Relaxed structures: P4/ncc Sr3SiO5(100) on Fd-3m C(100)

1 cell of Sr3SiO5(100) on 12 of C(100), with [010] along [010]; the film is strained by +3.1% and −1.0% in the plane and +0.1% along its normal. The learned potential PET-MAD placed the film on the substrate, for up to three pairs of terminations. DFT then relaxed up to 6 Å on each side of the interface, with the rest of the substrate held and the rest of the film rigid, and the same atoms of each slab alone.

The interface (192 C, 24 H, 60 O, 12 Si and 36 Sr atoms), relaxed in r2SCAN+rVV10:
324
Lattice="-5.0329 5.0329 0 -7.5494 -7.5494 0 0 0 50.4" pbc="T T F"
H -7.795 -6.29 6.592
H -10.311 -3.773 6.592
H -7.795 -3.773 6.592
H -5.279 -3.773 6.592
H -10.311 -1.257 6.592
H -7.795 -1.257 6.592
H -5.279 -1.257 6.592
H -2.762 -1.257 6.592
H -7.795 1.26 6.592
H -5.279 1.26 6.592
H -2.762 1.26 6.592
H -5.279 3.776 6.592
H -6.395 -6.294 7.357
H -8.911 -3.777 7.357
H -6.395 -3.777 7.357
H -3.878 -3.777 7.357
H -8.911 -1.261 7.357
H -6.395 -1.261 7.357
H -3.878 -1.261 7.357
H -1.362 -1.261 7.357
H -6.395 1.256 7.357
H -3.878 1.256 7.357
H -1.362 1.256 7.357
H -3.878 3.772 7.357
C -7.401 -6.29 7.609
C -9.917 -3.774 7.609
C -7.401 -3.774 7.609
C -4.884 -3.774 7.609
C -9.917 -1.257 7.609
C -7.401 -1.257 7.609
C -4.884 -1.257 7.609
C -2.368 -1.257 7.609
C -7.401 1.259 7.609
C -4.884 1.259 7.609
C -2.368 1.259 7.609
C -4.884 3.776 7.609
C -7.554 -5.032 8.444
C -5.038 -5.032 8.444
C -10.071 -2.516 8.444
C -7.554 -2.516 8.444
C -5.038 -2.516 8.444
C -2.522 -2.516 8.444
C -7.554 0.001 8.444
C -5.038 0.001 8.444
C -2.522 0.001 8.444
C -0.005 0.001 8.444
C -5.038 2.517 8.444
C -2.522 2.517 8.444
C -8.809 -5.032 9.343
C -6.293 -5.032 9.343
C -11.326 -2.516 9.343
C -8.809 -2.516 9.343
C -6.293 -2.516 9.343
C -3.776 -2.516 9.343
C -8.809 0 9.343
C -6.293 0 9.343
C -3.776 0 9.343
C -1.26 0 9.343
C -6.293 2.517 9.343
C -3.776 2.517 9.343
C -6.291 -6.291 10.226
C -8.807 -3.775 10.226
C -6.291 -3.775 10.226
C -3.774 -3.775 10.226
C -8.807 -1.258 10.226
C -6.291 -1.258 10.226
C -3.774 -1.258 10.226
C -1.258 -1.258 10.226
C -6.291 1.258 10.226
C -3.774 1.258 10.226
C -1.258 1.258 10.226
C -3.774 3.774 10.226
C -7.549 -6.291 11.114
C -10.066 -3.775 11.114
C -7.55 -3.775 11.114
C -5.033 -3.775 11.114
C -10.066 -1.259 11.114
C -7.55 -1.259 11.114
C -5.033 -1.259 11.114
C -2.516 -1.259 11.114
C -7.55 1.258 11.114
C -5.033 1.258 11.114
C -2.517 1.258 11.114
C -5.033 3.774 11.114
C -7.549 -5.033 12
C -5.033 -5.033 12
C -10.066 -2.516 12
C -7.549 -2.516 12
C -5.033 -2.516 12
C -2.516 -2.516 12
C -7.549 0 12
C -5.033 0 12
C -2.516 0 12
C 0 0 12
C -5.033 2.517 12
C -2.517 2.517 12
C -8.808 -5.033 12.89
C -6.291 -5.033 12.89
C -11.324 -2.516 12.89
C -8.808 -2.516 12.89
C -6.291 -2.516 12.89
C -3.775 -2.516 12.89
C -8.808 0 12.89
C -6.291 0 12.89
C -3.775 0 12.89
C -1.258 0 12.89
C -6.291 2.517 12.89
C -3.775 2.517 12.89
C -6.291 -6.291 13.779
C -8.808 -3.775 13.779
C -6.291 -3.775 13.779
C -3.775 -3.775 13.779
C -8.808 -1.258 13.779
C -6.291 -1.258 13.779
C -3.775 -1.258 13.779
C -1.258 -1.258 13.779
C -6.291 1.258 13.779
C -3.775 1.258 13.779
C -1.258 1.258 13.779
C -3.775 3.775 13.779
C -7.549 -6.291 14.669
C -10.066 -3.775 14.669
C -7.549 -3.775 14.669
C -5.033 -3.775 14.669
C -10.066 -1.258 14.669
C -7.549 -1.258 14.669
C -5.033 -1.258 14.669
C -2.516 -1.258 14.669
C -7.549 1.258 14.669
C -5.033 1.258 14.669
C -2.516 1.258 14.669
C -5.033 3.775 14.669
C -7.549 -5.033 15.559
C -5.033 -5.033 15.559
C -10.066 -2.516 15.559
C -7.549 -2.516 15.559
C -5.033 -2.516 15.559
C -2.516 -2.516 15.559
C -7.549 0 15.559
C -5.033 0 15.559
C -2.516 0 15.559
C 0 0 15.559
C -5.033 2.517 15.559
C -2.517 2.517 15.559
C -8.808 -5.033 16.449
C -6.291 -5.033 16.449
C -11.324 -2.516 16.449
C -8.808 -2.516 16.449
C -6.291 -2.516 16.449
C -3.775 -2.516 16.449
C -8.808 0 16.449
C -6.291 0 16.449
C -3.775 0 16.449
C -1.258 0 16.449
C -6.291 2.517 16.449
C -3.775 2.517 16.449
C -8.804 -6.291 17.336
C -6.297 -6.29 17.337
C -11.316 -3.774 17.334
C -8.815 -3.774 17.337
C -6.285 -3.774 17.338
C -3.781 -3.774 17.341
C -8.8 -1.257 17.34
C -6.3 -1.258 17.338
C -3.769 -1.258 17.339
C -1.264 -1.259 17.338
C -6.282 1.259 17.34
C -3.783 1.258 17.337
C -7.551 -6.29 18.249
C -7.55 -3.771 18.198
C -10.065 -1.254 18.201
C -5.036 -1.258 18.201
C -7.548 1.259 18.202
C -2.519 1.257 18.198
C -5.03 3.775 18.197
C -10.068 -3.774 18.252
C -5.034 -3.772 18.256
C -7.549 -1.256 18.257
C -2.516 -1.259 18.253
C -5.032 1.257 18.259
C -7.55 -4.944 19.121
C -7.549 -2.6 19.124
C -10.068 -2.427 19.122
C -5.032 -2.428 19.128
C -10.066 -0.082 19.127
C -5.033 -0.087 19.129
C -7.55 0.087 19.128
C -2.517 0.084 19.123
C -7.548 2.432 19.127
C -2.519 2.43 19.12
C -5.036 2.603 19.122
C -5.034 4.948 19.118
C -8.807 -5.031 20.064
C -6.294 -5.028 20.07
C -11.325 -2.512 20.059
C -8.804 -2.517 20.063
C -6.294 -2.513 20.071
C -3.775 -2.511 20.071
C -8.808 0 20.064
C -6.291 0 20.071
C -3.774 -0.001 20.069
C -1.262 0.003 20.057
C -6.292 2.519 20.066
C -3.776 2.516 20.061
C -8.254 -6.289 20.736
C -6.863 -6.285 20.733
C -10.765 -3.775 20.748
C -9.368 -3.772 20.723
C -5.729 -3.77 20.732
C -8.252 -1.258 20.749
C -6.862 -1.257 20.732
C -3.209 -1.253 20.738
C -5.731 1.26 20.747
C -4.336 1.256 20.741
C -4.329 -3.775 20.756
C -1.812 -1.256 20.759
Sr -4.835 4.085 22.948
Sr -8.909 1.128 23.648
O -6.617 -6.456 23.806
O -4.358 -1.294 23.805
O -7.259 -3.705 23.886
O -6.723 3.14 24.015
Si -6.851 -5.074 24.664
Sr -9.325 -2.511 24.722
O -7.434 -0.308 24.739
O -3.609 3.275 24.675
Si -3.05 -1.35 24.77
Sr -5.327 1.015 24.846
O -5.37 -4.784 25.347
O -2.829 0.042 25.563
Sr -6.012 -2.228 25.807
O -7.921 -5.356 25.868
O -3.429 -2.524 25.857
Sr -5.331 4.707 26.069
Sr -2.666 2.154 26.737
Sr -8.502 0.308 26.916
O -8.191 -2.347 27.004
O -5.35 2.431 27.037
O -10.827 -2.429 27.422
O -5.48 -0.216 27.366
Si -9.358 -2.549 28.13
Sr -3.181 -1.343 28.099
Si -5.578 1.241 28.126
Sr -6.921 -5.117 28.158
O -5.192 -3.366 28.197
O -1.371 0.393 28.203
O -9.256 -4.029 28.818
O -7.059 1.318 28.816
O -9.14 -1.35 29.224
O -4.397 1.445 29.237
Sr -6.515 -1.616 29.422
Sr -4.653 4.059 29.422
Sr -9.025 0.91 30.292
Sr -2.13 1.55 30.288
O -7.053 -6.264 30.486
O -4.25 -1.509 30.475
O -6.927 -3.586 30.893
O -1.588 -1.375 30.893
Si -6.84 -5.066 31.582
Sr -9.293 -2.467 31.578
Si -3.068 -1.289 31.583
O -7.251 -0.45 31.582
Sr -5.521 1.309 31.587
O -3.475 3.326 31.583
O -5.361 -5.155 32.274
O -3.16 0.19 32.273
O -8.023 -5.284 32.69
O -3.276 -2.488 32.679
Sr -5.905 -2.223 32.878
Sr -5.252 4.685 32.875
Sr -8.428 0.285 33.746
Sr -2.739 2.162 33.743
O -8.172 -2.329 33.928
O -5.364 2.423 33.94
O -10.834 -2.463 34.351
O -5.49 -0.254 34.351
Sr -6.898 -5.147 35.041
O -5.168 -3.387 35.036
Si -9.352 -2.549 35.038
Sr -3.129 -1.37 35.035
O -1.395 0.388 35.037
Si -5.579 1.228 35.038
O -9.256 -4.029 35.728
O -7.059 1.318 35.725
O -9.14 -1.35 36.133
O -4.397 1.445 36.147
Sr -6.515 -1.616 36.332
Sr -4.653 4.059 36.331
Sr -9.025 0.91 37.202
Sr -2.13 1.55 37.197
O -7.053 -6.264 37.396
O -4.25 -1.509 37.385
O -6.927 -3.586 37.802
O -1.588 -1.375 37.802
O -7.283 -0.423 38.437
O -3.472 3.307 38.403
Si -6.856 -5.068 38.494
Sr -9.321 -2.442 38.521
Si -3.064 -1.294 38.485
Sr -5.541 1.303 38.462
O -3.186 0.156 39.231
O -5.404 -5.144 39.267
O -8.041 -5.3 39.59
O -3.281 -2.489 39.58
Sr -5.927 -2.145 39.688
Sr -5.255 4.62 39.897
Sr -2.768 2.248 40.549
O -5.256 2.331 40.722
O -8.093 -2.261 40.8
Sr -8.407 0.374 40.769
O -10.685 -2.775 41.025
O -5.792 -0.221 41.242
Sr -6.613 -5.215 41.755
Sr -3.199 -1.324 41.813
O -5.33 -3.126 41.931
Si -9.319 -2.57 41.862
Si -5.592 1.282 41.923
O -1.411 0.485 42.007
O -7.019 1.648 42.593
O -8.863 -3.936 42.686
O -9.377 -1.213 42.75
O -4.276 1.085 42.891
Sr -6.749 -1.608 42.963
Sr -2.207 1.635 43.73

The strained slab of P4/ncc Sr3SiO5(100) alone (60 O, 12 Si and 36 Sr atoms), relaxed in r2SCAN+rVV10:
108
Lattice="-5.0329 5.0329 0 -7.5494 -7.5494 0 0 0 34.56" pbc="T T F"
Sr -4.792 4.234 6.876
Sr -3.96 -3.779 7.646
O -6.736 -6.271 7.677
O -4.417 -1.168 7.816
O -1.715 -1.697 7.876
O -7.286 -3.525 7.981
Si -6.907 -4.95 8.649
O -3.624 3.43 8.589
Si -3.066 -1.22 8.714
O -7.504 -0.182 8.676
Sr -9.349 -2.321 8.779
Sr -5.406 1.11 8.857
O -5.393 -4.757 9.309
O -2.849 0.154 9.535
O -3.376 -2.439 9.782
Sr -6.017 -2.13 9.81
O -7.943 -5.281 9.867
Sr -0.33 -0.219 10.044
Sr -2.687 2.264 10.703
Sr -8.523 0.42 10.903
O -8.18 -2.233 11.003
O -5.364 2.537 11.007
O -5.504 -0.1 11.322
O -10.819 -2.336 11.361
Sr -6.934 -5.013 12.143
O -5.204 -3.257 12.141
Si -9.367 -2.448 12.107
Sr -3.192 -1.236 12.071
Si -5.596 1.348 12.1
O -1.392 0.488 12.172
O -9.275 -3.926 12.79
O -7.078 1.42 12.787
O -9.159 -1.248 13.195
O -4.415 1.548 13.209
Sr -6.534 -1.513 13.394
Sr -4.672 4.161 13.393
Sr -9.044 1.013 14.264
Sr -2.149 1.652 14.259
O -4.269 -1.406 14.447
O -7.072 -6.161 14.458
O -6.946 -3.484 14.864
O -1.607 -1.273 14.864
Sr -9.311 -2.365 15.549
Si -6.859 -4.964 15.554
Si -3.086 -1.187 15.555
O -7.27 -0.347 15.554
Sr -5.54 1.412 15.558
O -3.493 3.428 15.554
O -5.38 -5.053 16.245
O -3.178 0.293 16.245
O -8.041 -5.181 16.662
O -3.295 -2.385 16.651
Sr -5.924 -2.121 16.85
Sr -5.27 4.787 16.846
Sr -8.446 0.387 17.717
Sr -2.757 2.264 17.715
O -8.191 -2.227 17.899
O -5.383 2.526 17.911
O -10.853 -2.36 18.323
O -5.509 -0.152 18.323
Sr -6.917 -5.045 19.013
O -5.186 -3.284 19.008
Si -9.371 -2.446 19.009
Sr -3.148 -1.267 19.006
O -1.414 0.49 19.008
Si -5.598 1.33 19.01
O -9.275 -3.926 19.699
O -7.078 1.42 19.697
O -9.159 -1.248 20.105
O -4.415 1.548 20.118
Sr -6.534 -1.513 20.303
Sr -4.672 4.161 20.303
Sr -9.044 1.013 21.174
Sr -2.149 1.652 21.169
O -7.072 -6.161 21.367
O -4.269 -1.406 21.357
O -6.946 -3.484 21.774
O -1.607 -1.273 21.774
O -7.301 -0.321 22.408
Sr -5.56 1.405 22.433
O -3.49 3.409 22.374
Si -6.875 -4.965 22.465
Sr -9.339 -2.34 22.492
Si -3.083 -1.191 22.457
O -5.423 -5.042 23.239
O -3.204 0.259 23.203
O -8.06 -5.198 23.562
O -3.3 -2.386 23.552
Sr -5.946 -2.043 23.659
Sr -5.273 4.723 23.869
Sr -2.787 2.351 24.521
Sr -8.426 0.477 24.741
O -5.275 2.434 24.694
O -8.111 -2.158 24.772
O -10.704 -2.672 24.997
O -5.811 -0.119 25.214
Sr -6.631 -5.112 25.727
Si -9.338 -2.468 25.833
Sr -3.218 -1.222 25.784
O -5.349 -3.023 25.903
Si -5.61 1.384 25.895
O -1.43 0.587 25.978
O -7.038 1.75 26.564
O -8.882 -3.834 26.658
O -9.396 -1.11 26.721
Sr -6.768 -1.506 26.934
O -4.295 1.187 26.863
Sr -2.226 1.738 27.701

The interface (192 C, 24 H, 60 O, 12 Si and 36 Sr atoms), relaxed in r2SCAN+rVV10:
324
Lattice="-5.0329 5.0329 0 -7.5494 -7.5494 0 0 0 51.2" pbc="T T F"
H -7.795 -6.29 6.856
H -10.311 -3.773 6.856
H -7.795 -3.773 6.856
H -5.279 -3.773 6.856
H -10.311 -1.257 6.856
H -7.795 -1.257 6.856
H -5.279 -1.257 6.856
H -2.762 -1.257 6.856
H -7.795 1.26 6.856
H -5.279 1.26 6.856
H -2.762 1.26 6.856
H -5.279 3.776 6.856
H -6.395 -6.294 7.621
H -8.911 -3.777 7.621
H -6.395 -3.777 7.621
H -3.878 -3.777 7.621
H -8.911 -1.261 7.621
H -6.395 -1.261 7.621
H -3.878 -1.261 7.621
H -1.362 -1.261 7.621
H -6.395 1.256 7.621
H -3.878 1.256 7.621
H -1.362 1.256 7.621
H -3.878 3.772 7.621
C -7.401 -6.29 7.873
C -9.917 -3.774 7.873
C -7.401 -3.774 7.873
C -4.884 -3.774 7.873
C -9.917 -1.257 7.873
C -7.401 -1.257 7.873
C -4.884 -1.257 7.873
C -2.368 -1.257 7.873
C -7.401 1.259 7.873
C -4.884 1.259 7.873
C -2.368 1.259 7.873
C -4.884 3.776 7.873
C -7.554 -5.032 8.708
C -5.038 -5.032 8.708
C -10.071 -2.516 8.708
C -7.554 -2.516 8.708
C -5.038 -2.516 8.708
C -2.522 -2.516 8.708
C -7.554 0.001 8.708
C -5.038 0.001 8.708
C -2.522 0.001 8.708
C -0.005 0.001 8.708
C -5.038 2.517 8.708
C -2.522 2.517 8.708
C -8.809 -5.032 9.607
C -6.293 -5.032 9.607
C -11.326 -2.516 9.607
C -8.809 -2.516 9.607
C -6.293 -2.516 9.607
C -3.776 -2.516 9.607
C -8.809 0 9.607
C -6.293 0 9.607
C -3.776 0 9.607
C -1.26 0 9.607
C -6.293 2.517 9.607
C -3.776 2.517 9.607
C -6.291 -6.291 10.49
C -8.807 -3.775 10.49
C -6.291 -3.775 10.49
C -3.774 -3.775 10.49
C -8.807 -1.258 10.49
C -6.291 -1.258 10.49
C -3.774 -1.258 10.49
C -1.258 -1.258 10.49
C -6.291 1.258 10.49
C -3.774 1.258 10.49
C -1.258 1.258 10.49
C -3.774 3.774 10.49
C -7.549 -6.291 11.378
C -10.066 -3.775 11.378
C -7.55 -3.775 11.378
C -5.033 -3.775 11.378
C -10.066 -1.259 11.378
C -7.55 -1.259 11.378
C -5.033 -1.259 11.378
C -2.516 -1.259 11.378
C -7.55 1.258 11.378
C -5.033 1.258 11.378
C -2.517 1.258 11.378
C -5.033 3.774 11.378
C -7.549 -5.033 12.264
C -5.033 -5.033 12.264
C -10.066 -2.516 12.264
C -7.549 -2.516 12.264
C -5.033 -2.516 12.264
C -2.516 -2.516 12.264
C -7.549 0 12.264
C -5.033 0 12.264
C -2.516 0 12.264
C 0 0 12.264
C -5.033 2.517 12.264
C -2.517 2.517 12.264
C -8.808 -5.033 13.154
C -6.291 -5.033 13.154
C -11.324 -2.516 13.154
C -8.808 -2.516 13.154
C -6.291 -2.516 13.154
C -3.775 -2.516 13.154
C -8.808 0 13.154
C -6.291 0 13.154
C -3.775 0 13.154
C -1.258 0 13.154
C -6.291 2.517 13.154
C -3.775 2.517 13.154
C -6.291 -6.291 14.043
C -8.808 -3.775 14.043
C -6.291 -3.775 14.043
C -3.775 -3.775 14.043
C -8.808 -1.258 14.043
C -6.291 -1.258 14.043
C -3.775 -1.258 14.043
C -1.258 -1.258 14.043
C -6.291 1.258 14.043
C -3.775 1.258 14.043
C -1.258 1.258 14.043
C -3.775 3.775 14.043
C -7.549 -6.291 14.933
C -10.066 -3.775 14.933
C -7.549 -3.775 14.933
C -5.033 -3.775 14.933
C -10.066 -1.258 14.933
C -7.549 -1.258 14.933
C -5.033 -1.258 14.933
C -2.516 -1.258 14.933
C -7.549 1.258 14.933
C -5.033 1.258 14.933
C -2.516 1.258 14.933
C -5.033 3.775 14.933
C -7.549 -5.033 15.823
C -5.033 -5.033 15.823
C -10.066 -2.516 15.823
C -7.549 -2.516 15.823
C -5.033 -2.516 15.823
C -2.516 -2.516 15.823
C -7.549 0 15.823
C -5.033 0 15.823
C -2.516 0 15.823
C 0 0 15.823
C -5.033 2.517 15.823
C -2.517 2.517 15.823
C -8.808 -5.033 16.713
C -6.291 -5.033 16.713
C -11.324 -2.516 16.713
C -8.808 -2.516 16.713
C -6.291 -2.516 16.713
C -3.775 -2.516 16.713
C -8.808 0 16.713
C -6.291 0 16.713
C -3.775 0 16.713
C -1.258 0 16.713
C -6.291 2.517 16.713
C -3.775 2.517 16.713
C -8.802 -6.292 17.603
C -6.297 -6.291 17.602
C -11.316 -3.774 17.602
C -8.813 -3.775 17.602
C -6.285 -3.775 17.602
C -3.784 -3.774 17.602
C -8.8 -1.258 17.602
C -6.299 -1.258 17.602
C -3.771 -1.258 17.603
C -1.266 -1.258 17.603
C -6.284 1.258 17.603
C -3.782 1.259 17.603
C -7.55 -6.291 18.518
C -10.065 -3.773 18.519
C -7.55 -3.775 18.465
C -5.034 -3.776 18.52
C -10.065 -1.261 18.464
C -7.548 -1.257 18.52
C -5.034 -1.259 18.464
C -2.518 -1.258 18.52
C -7.551 1.26 18.463
C -5.033 1.256 18.519
C -2.517 1.258 18.466
C -5.033 3.775 18.462
C -7.551 -4.946 19.388
C -7.551 -2.602 19.388
C -10.066 -2.431 19.391
C -5.033 -2.431 19.388
C -10.066 -0.09 19.387
C -5.036 -0.088 19.39
C -7.548 0.088 19.388
C -2.517 0.086 19.392
C -7.547 2.431 19.39
C -2.521 2.432 19.39
C -5.033 2.604 19.387
C -5.032 4.946 19.387
C -8.81 -5.029 20.33
C -6.291 -5.032 20.327
C -11.323 -2.515 20.326
C -8.808 -2.517 20.334
C -6.294 -2.518 20.321
C -3.772 -2.516 20.329
C -8.807 -0.002 20.329
C -6.295 0 20.331
C -3.777 0.001 20.331
C -1.258 0.003 20.329
C -6.29 2.516 20.333
C -3.776 2.516 20.332
C -8.25 -6.284 21.005
C -6.848 -6.286 21.002
C -10.772 -3.776 21.026
C -9.372 -3.773 21.003
C -5.736 -3.778 21.005
C -4.332 -3.777 21
C -8.248 -1.258 20.999
C -6.847 -1.257 21.021
C -3.218 -1.255 21.015
C -1.811 -1.26 21.022
C -5.728 1.256 21
C -4.341 1.258 21.001
Sr -5.642 -2.161 23.482
Sr -4.783 4.49 23.455
O -7.672 -2.795 24.411
O -5.388 2.489 24.452
O -10.434 -2.267 24.591
O -4.857 -0.271 24.619
O -4.8 -3.298 25.267
Si -9.009 -2.601 25.338
O -0.864 0.327 25.25
Si -5.197 1.148 25.367
Sr -6.697 -5.053 25.487
Sr -2.609 -1.559 25.507
O -9.158 -3.986 26.209
O -6.585 0.993 26.234
O -8.732 -1.435 26.452
O -4.032 1.422 26.483
Sr -6.212 -1.551 26.633
Sr -4.155 3.945 26.625
Sr -8.71 0.785 27.35
Sr -1.814 1.458 27.362
O -6.705 -6.361 27.666
O -3.943 -1.585 27.673
O -6.569 -3.706 27.989
O -6.32 3.589 27.983
Sr -8.918 -2.583 28.706
Sr -5.196 1.238 28.708
Si -6.491 -5.159 28.751
O -10.721 -4.312 28.826
Si -2.737 -1.364 28.752
O -6.93 -0.567 28.827
O -10.046 -0.206 29.435
O -2.81 0.114 29.433
O -7.691 -5.355 29.841
O -2.938 -2.549 29.854
Sr -5.551 -2.292 30.039
Sr -4.909 4.602 30.039
Sr -8.075 0.218 30.905
Sr -2.403 2.079 30.91
O -7.811 -2.409 31.104
O -5.017 2.338 31.093
O -10.488 -2.535 31.51
O -5.15 -0.325 31.51
Sr -6.575 -5.202 32.195
O -4.818 -3.471 32.2
Si -9.008 -2.622 32.2
Sr -2.801 -1.425 32.204
O -1.043 0.306 32.2
Si -5.236 1.155 32.2
O -8.919 -4.101 32.891
O -6.716 1.247 32.89
O -8.791 -1.439 33.308
O -4.037 1.364 33.297
Sr -6.177 -1.694 33.492
Sr -4.302 3.993 33.496
Sr -8.687 0.826 34.36
Sr -1.777 1.482 34.363
O -6.712 -6.323 34.545
O -3.915 -1.582 34.557
O -6.579 -3.661 34.969
O -6.271 3.577 34.968
Si -6.493 -5.143 35.655
O -10.688 -4.295 35.654
Sr -8.927 -2.564 35.658
Si -2.72 -1.367 35.655
O -6.913 -0.518 35.654
Sr -5.155 1.216 35.652
O -10.046 -0.206 36.345
O -2.81 0.114 36.343
O -7.691 -5.355 36.751
O -2.938 -2.549 36.764
Sr -5.551 -2.292 36.949
Sr -4.909 4.602 36.949
Sr -8.075 0.218 37.815
Sr -2.403 2.079 37.819
O -7.811 -2.409 38.013
O -5.017 2.338 38.002
O -10.488 -2.535 38.42
O -5.15 -0.325 38.42
O -4.792 -3.459 39.036
O -1.039 0.337 39.036
Sr -6.573 -5.174 39.113
Si -9.01 -2.602 39.101
Sr -2.757 -1.442 39.121
Si -5.214 1.152 39.101
O -8.929 -4.046 39.884
O -6.658 1.239 39.884
O -8.786 -1.394 40.18
O -4.006 1.377 40.18
Sr -6.128 -1.68 40.493
Sr -4.291 4.036 40.5
Sr -8.844 0.881 41.203
Sr -1.732 1.32 41.204
O -6.752 -6.319 41.379
O -3.904 -1.618 41.383
O -6.371 -3.762 41.699
O -1.345 -1.236 41.701
Sr -8.81 -2.747 42.309
Sr -5.363 1.346 42.31
Si -6.488 -5.177 42.518
Si -2.76 -1.358 42.521
O -7.052 -0.502 42.629
O -3.115 3.115 42.632
O -10.087 -0.472 43.255
O -3.087 0.074 43.261
O -7.812 -5.047 43.474
O -7.658 2.347 43.472
Sr -8.195 0.305 44.367
Sr -2.305 1.968 44.367

The strained slab of P4/ncc Sr3SiO5(100) alone (60 O, 12 Si and 36 Sr atoms), relaxed in r2SCAN+rVV10:
108
Lattice="-5.0329 5.0329 0 -7.5494 -7.5494 0 0 0 34.56" pbc="T T F"
Sr -5.662 -2.183 6.863
Sr -4.811 4.514 6.863
O -7.715 -2.74 7.696
O -5.372 2.462 7.696
O -10.457 -2.245 7.911
O -4.874 -0.28 7.912
O -4.852 -3.316 8.591
O -0.909 0.293 8.592
Si -9.033 -2.59 8.665
Si -5.219 1.145 8.666
Sr -6.722 -5.016 8.913
Sr -2.611 -1.573 8.914
O -9.164 -4.006 9.481
O -6.633 1.013 9.484
O -8.766 -1.451 9.804
O -4.077 1.413 9.802
Sr -6.242 -1.527 10.012
Sr -4.155 3.938 10.012
Sr -8.716 0.774 10.714
Sr -1.853 1.467 10.719
O -6.734 -6.37 11.026
O -3.968 -1.588 11.028
O -6.595 -3.722 11.321
O -6.353 3.579 11.321
Si -6.512 -5.165 12.109
Sr -8.944 -2.584 12.095
Si -2.762 -1.364 12.11
Sr -5.212 1.234 12.088
O -10.731 -4.313 12.154
O -6.944 -0.55 12.154
O -10.066 -0.205 12.788
O -2.83 0.114 12.786
O -7.712 -5.355 13.194
O -2.958 -2.548 13.207
Sr -5.571 -2.292 13.392
Sr -4.93 4.602 13.393
Sr -8.095 0.218 14.258
Sr -2.423 2.08 14.263
O -5.037 2.338 14.446
O -7.831 -2.409 14.457
O -10.509 -2.535 14.863
O -5.17 -0.324 14.863
Sr -6.595 -5.202 15.548
O -4.838 -3.471 15.553
Si -9.029 -2.621 15.553
Sr -2.822 -1.424 15.557
O -1.063 0.306 15.553
Si -5.256 1.155 15.554
O -8.94 -4.101 16.244
O -6.736 1.247 16.244
O -4.058 1.364 16.65
O -8.811 -1.439 16.661
Sr -6.197 -1.694 16.845
Sr -4.322 3.993 16.849
Sr -8.708 0.826 17.714
Sr -1.797 1.482 17.716
O -6.733 -6.323 17.898
O -3.936 -1.581 17.91
O -6.6 -3.661 18.322
O -6.292 3.578 18.322
Si -6.513 -5.142 19.008
O -10.708 -4.294 19.007
Sr -8.948 -2.564 19.012
Si -2.74 -1.366 19.009
O -6.933 -0.517 19.007
Sr -5.176 1.217 19.005
O -10.066 -0.205 19.698
O -2.83 0.114 19.696
O -7.712 -5.355 20.104
O -2.958 -2.548 20.117
Sr -5.571 -2.292 20.302
Sr -4.93 4.602 20.302
Sr -8.095 0.218 21.168
Sr -2.423 2.08 21.172
O -7.831 -2.409 21.366
O -5.037 2.338 21.356
O -10.509 -2.535 21.773
O -5.17 -0.324 21.773
O -4.812 -3.459 22.389
O -1.06 0.337 22.39
Sr -6.594 -5.174 22.466
Si -9.03 -2.601 22.454
Sr -2.777 -1.442 22.474
Si -5.235 1.152 22.454
O -8.949 -4.046 23.237
O -6.678 1.239 23.237
O -8.806 -1.393 23.533
O -4.026 1.378 23.533
Sr -6.149 -1.679 23.846
Sr -4.311 4.036 23.853
Sr -8.864 0.882 24.556
Sr -1.752 1.32 24.557
O -6.773 -6.318 24.733
O -3.924 -1.618 24.736
O -6.391 -3.761 25.052
O -1.365 -1.236 25.054
Sr -8.83 -2.747 25.662
Sr -5.383 1.346 25.663
Si -6.508 -5.177 25.871
Si -2.78 -1.358 25.874
O -7.072 -0.501 25.982
O -3.135 3.115 25.985
O -10.108 -0.472 26.608
O -3.107 0.075 26.614
O -7.832 -5.046 26.828
O -7.678 2.347 26.825
Sr -8.215 0.306 27.721
Sr -2.326 1.968 27.72
